Relaxed structures from a DFT study of interstitial H in amorphous Ga-Zn oxide (Ga:Zn = 5:1)

They can include metastable forms and reference structures, such as a clean host or a free molecule. Learned potentials proposed many of the starting structures, and made any amorphous part.

A periodic cell (Ga60HO102Zn12, charge -1), relaxed in HSE06:
175
Lattice="12.8299 0 0 0 12.8299 0 0 0 12.8299" pbc="T T T"
O 10.028 12.285 0.002
O 9.502 8.523 0.073
O 10.098 4.618 0.2
O 12.093 6.58 0.32
Ga 5.561 7.019 0.256
O 0.062 3.994 0.397
O 3.093 3.327 0.538
Ga 11.177 8.166 0.583
O 3.79 0.714 0.683
O 4.833 5.301 0.66
O 0.049 11.599 0.695
Ga 0.227 2.207 0.794
O 11.397 1.467 0.946
Ga 8.48 4.103 0.903
O 4.157 7.967 0.94
Ga 7.162 1.3 1.092
Ga 3.052 5.113 1.132
Ga 3.781 11.825 1.1
O 5.538 11.184 1.206
Ga 8.795 11.404 1.24
O 8.792 2.285 1.268
Ga 11.629 5.028 1.323
O 5.891 2.584 1.395
O 6.85 7.23 1.537
Ga 8.371 8.289 1.462
O 2.808 10.315 1.499
Ga 11.496 12.493 1.484
Ga 3.155 1.947 1.777
O 1.479 7.98 1.846
Zn 0.817 9.943 1.785
O 7.591 12.648 2.069
O 1.355 1.605 2.155
O 7.955 9.957 2.181
O 11.233 8.7 2.373
O 10.274 11.422 2.419
O 7.873 4.531 2.532
Zn 10.221 2.178 2.619
O 9.091 6.952 2.576
Zn 3.518 8.697 2.595
O 11.184 3.821 2.771
O 2.268 5.234 2.788
Ga 6.539 11.039 2.828
O 12.136 6.097 2.955
Ga 7.331 6.214 3.13
Ga 1.087 6.682 3.074
Zn 6.272 3.49 3.154
O 11.98 0.443 3.275
O 3.783 2.576 3.354
Ga 10.603 7.374 3.492
O 12.751 10.427 3.496
O 4.35 12.472 3.457
O 5.3 9.859 3.701
Ga 10.901 10.206 3.673
O 5.824 5.208 3.842
Ga 0.824 0.951 3.852
O 6.358 1.819 4.148
Zn 2.378 3.815 4.148
O 9.444 1.191 4.176
O 2.709 9.765 4.189
Ga 4.605 1.235 4.33
Ga 11.547 4.735 4.339
O 4.178 7.417 4.4
Ga 7.727 0.677 4.538
Ga 4.068 11.028 4.535
O 7.115 11.762 4.511
O 7.214 7.428 4.583
O 10.029 8.839 4.639
O 1.131 2.498 4.733
Ga 10.936 0.315 4.815
O 1.304 7.212 4.794
Ga 1.14 10.7 4.756
O 1.723 12.433 4.758
O 10.537 6.178 4.941
Ga 5.71 8.547 5.008
Ga 4.699 5.775 5.117
O 10.734 11.397 5.331
O 0.27 4.764 5.449
Ga 2.711 8.315 5.491
O 3.527 4.437 5.647
Ga 8.492 8.408 5.613
O 10.892 3.468 5.666
O 12.193 0.991 5.938
O 3.871 1.46 6.035
Ga 12.697 2.905 6.032
O 7.045 9.47 5.976
O 1.243 9.671 6.247
O 3.999 11.441 6.304
O 7.506 0.494 6.433
O 4.407 8.864 6.419
Ga 7.197 11.374 6.388
O 8.157 4.832 6.512
Ga 1.059 6.097 6.47
Ga 10.761 6.747 6.633
Zn 2.636 12.813 6.566
Ga 4.201 3.111 6.736
Ga 9.626 3.902 6.939
O 5.364 6.137 6.898
O 2.558 7.116 6.937
O 6.026 3.221 7.104
O 12.465 7.267 7.128
O 9.345 7.755 7.131
Ga 10.411 11.277 7.177
O 8.694 10.77 7.351
Ga 0.138 9.004 7.499
Ga 7.281 1.896 7.565
Ga 6.741 5.05 7.589
O 0.315 2.5 7.735
Ga 4.554 10.269 7.769
O 1.206 12.318 7.837
Ga 12.585 0.682 7.863
O 10.521 5.347 7.896
Ga 4.156 7.233 7.881
O 8.999 2.478 7.957
O 11.437 9.924 7.981
O 6.208 11.09 7.97
O 10.878 12.801 8.074
O 1.006 5.181 8.182
O 3.729 3.399 8.523
H 7.314 7.505 8.549
O 7.564 6.576 8.749
Ga 7.555 9.839 8.696
Ga 9.42 6.489 8.956
O 4.405 8.71 8.963
O 1.186 9.203 8.99
Ga 1.657 10.966 9.046
Ga 2.531 4.761 9.114
O 3.474 11.266 9.061
O 6.379 1.565 9.211
Zn 9.932 1.242 9.284
Zn 12.393 6.207 9.283
O 6.428 4.475 9.407
O 3.489 6.271 9.387
Zn 0.049 3.105 9.522
Ga 5.289 3.059 9.538
O 10.827 7.518 9.572
Ga 10.677 9.331 9.609
O 12.605 1.168 9.788
O 8.996 9.953 9.919
Zn 2.298 7.761 10.014
O 8.766 12.717 10.128
Zn 5.988 8.469 10.182
O 9.078 5.355 10.431
O 2.967 0.904 10.489
O 12 4.525 10.524
Ga 7.105 0.506 10.567
O 1.845 3.813 10.619
Ga 3.976 12.165 10.601
O 1.027 11.52 10.732
Ga 1.116 0.524 10.785
Ga 7.252 5.41 10.796
O 0.74 6.673 10.753
O 10.05 2.429 10.876
O 11.168 10.569 10.925
O 5.799 12.089 10.903
Ga 10.305 4.193 11.205
Ga 9.383 11.3 11.211
O 4.69 3.02 11.288
O 6.258 6.827 11.368
Ga 2.884 2.488 11.646
Ga 0.701 5.011 11.696
O 2.284 8.626 11.729
O 5.431 9.263 11.876
Ga 12.682 10.71 11.929
O 7.465 1.265 12.147
O 3.609 11.214 12.104
O 1.24 1.642 12.21
O 7.225 4.312 12.342
Ga 6.158 10.866 12.31
Zn 9.647 1.381 12.422
O 7.964 10.943 12.409
Ga 3.649 9.379 12.614
Ga 1.098 7.558 12.728
Ga 5.508 3.703 12.825
O 1.977 5.898 12.771
O 12.693 9.063 12.754

A periodic cell (Ga60O102Zn12), relaxed in r2SCAN:
174
Lattice="12.8299 0 0 0 12.8299 0 0 0 12.8299" pbc="T T T"
Ga 5.494 3.709 0.011
O 9.409 8.464 0.084
O 10.128 4.537 0.186
O 12.072 6.568 0.366
O 3.058 3.271 0.539
O 0.118 3.988 0.463
Ga 5.522 6.94 0.475
O 12.739 11.582 0.524
O 3.835 0.652 0.599
Ga 11.102 8.133 0.564
Ga 0.249 2.182 0.811
O 4.785 5.247 0.82
Ga 8.498 4.069 0.896
O 4.186 8.143 0.865
O 11.384 1.48 0.954
Ga 3.707 11.753 1.034
Ga 7.115 1.276 1.079
Ga 2.959 5.031 1.141
O 5.469 11.074 1.201
O 8.757 2.241 1.285
Ga 11.628 5.009 1.338
Ga 8.777 11.374 1.258
O 5.829 2.545 1.392
Ga 8.335 8.289 1.536
Ga 11.474 12.498 1.466
O 6.788 7.263 1.732
Zn 0.673 10.032 1.663
Ga 3.249 1.877 1.752
O 1.446 7.994 1.808
O 2.543 10.612 1.766
O 1.432 1.521 2.095
O 7.542 12.626 2.084
O 7.928 9.973 2.216
O 11.188 8.722 2.344
Zn 3.246 8.885 2.38
O 10.261 11.446 2.433
O 7.886 4.514 2.52
Zn 10.236 2.211 2.582
O 9.114 6.932 2.605
O 11.181 3.846 2.799
O 2.237 5.218 2.807
Ga 6.488 11.085 2.873
O 12.135 6.131 3.017
Zn 6.259 3.502 3.102
Ga 1.095 6.698 3.088
O 12.08 0.391 3.231
Ga 7.386 6.185 3.199
O 3.803 2.512 3.363
Ga 10.637 7.375 3.511
O 12.772 10.394 3.455
O 4.603 12.408 3.526
Ga 10.922 10.209 3.669
Ga 0.922 0.926 3.799
O 5.491 9.878 3.944
O 5.961 5.147 4.002
O 9.533 1.204 4.123
O 6.424 1.838 4.071
Zn 2.433 3.802 4.156
O 2.8 9.723 4.205
Ga 7.809 0.728 4.43
Ga 4.697 1.217 4.354
Ga 11.54 4.752 4.383
O 4.29 7.375 4.528
O 7.293 7.441 4.627
Ga 4.144 10.994 4.612
O 7.282 11.776 4.574
O 1.132 2.511 4.654
O 10.083 8.832 4.682
Ga 1.204 10.693 4.674
O 1.837 12.429 4.728
Ga 11.024 0.322 4.755
O 1.383 7.189 4.81
O 10.479 6.171 4.998
Ga 4.764 5.738 5.202
Ga 5.773 8.483 5.164
O 10.885 11.398 5.279
O 0.274 4.781 5.491
Ga 2.782 8.281 5.485
O 10.887 3.464 5.702
O 3.55 4.429 5.679
Ga 8.599 8.272 5.661
O 12.227 1.007 5.929
Ga 12.745 2.911 6.003
O 3.988 1.487 6.066
O 1.242 9.743 6.227
O 7.498 0.747 6.378
O 4.1 11.53 6.359
Ga 7.227 11.751 6.428
Zn 2.687 0.032 6.55
Ga 1.139 6.083 6.524
O 4.384 8.949 6.462
O 7.153 9.118 6.464
Ga 10.885 6.69 6.694
Ga 4.325 3.146 6.759
O 5.397 6.187 6.967
O 2.608 7.17 7.005
O 6.163 3.419 7.087
Ga 9.818 3.915 7.149
O 12.556 7.281 7.107
O 8.772 10.989 7.142
Ga 10.544 11.301 7.098
O 9.445 7.697 7.212
O 8.426 5.136 7.33
Ga 0.125 9.031 7.443
Ga 7.359 2.08 7.605
O 0.494 2.483 7.669
Ga 12.657 0.702 7.833
Ga 4.633 10.323 7.783
O 1.283 12.339 7.826
Ga 6.698 5.249 7.894
Ga 4.24 7.341 7.925
O 11.353 9.846 7.948
O 9.118 2.451 8.014
O 10.85 5.292 7.964
O 6.318 11.139 7.951
Ga 7.673 9.822 8.14
O 10.974 12.763 8.087
O 1.091 5.168 8.227
O 3.799 3.414 8.541
Ga 9.209 6.373 8.817
O 5.046 8.725 8.857
O 1.177 9.181 8.945
Ga 1.651 10.944 9.001
Ga 2.635 4.803 9.14
O 3.492 11.113 9.117
O 6.408 1.587 9.187
O 7.387 6.772 9.171
Zn 10.03 1.138 9.324
Zn 12.225 6.096 9.33
Zn 0.186 3.15 9.419
O 3.51 6.396 9.433
Ga 10.411 9.15 9.465
Ga 5.283 3.02 9.626
O 6.318 4.495 9.575
O 10.662 7.38 9.583
O 12.588 1.222 9.735
O 8.605 9.603 9.67
Zn 2.047 7.653 9.927
O 8.712 12.586 10.024
Zn 6.229 8.064 10.24
O 9.098 5.178 10.354
Ga 7.093 0.478 10.529
O 2.905 0.817 10.477
O 1.921 3.809 10.621
O 12.041 4.387 10.564
O 0.848 11.478 10.633
Ga 3.936 12.113 10.63
Ga 1.027 0.482 10.767
O 0.608 6.619 10.771
O 10.884 10.411 10.804
O 10.029 2.306 10.886
Ga 7.321 5.433 10.851
O 5.745 12.121 10.941
Ga 10.317 4.077 11.179
Ga 9.267 11.266 11.199
O 4.68 2.915 11.352
O 2.239 8.552 11.629
O 5.529 9.295 11.592
Ga 2.865 2.406 11.654
Ga 0.713 4.938 11.699
O 6.28 6.723 11.654
Ga 12.461 10.652 11.784
O 7.493 1.156 12.144
O 3.526 11.067 12.087
O 1.191 1.617 12.176
Ga 3.787 9.208 12.208
Ga 6.138 10.848 12.306
O 7.227 4.243 12.365
O 7.942 10.845 12.409
Zn 9.617 1.341 12.457
O 1.99 5.895 12.735
Ga 1.037 7.532 12.698
O 12.603 9.033 12.659
O 9.98 12.244 12.808
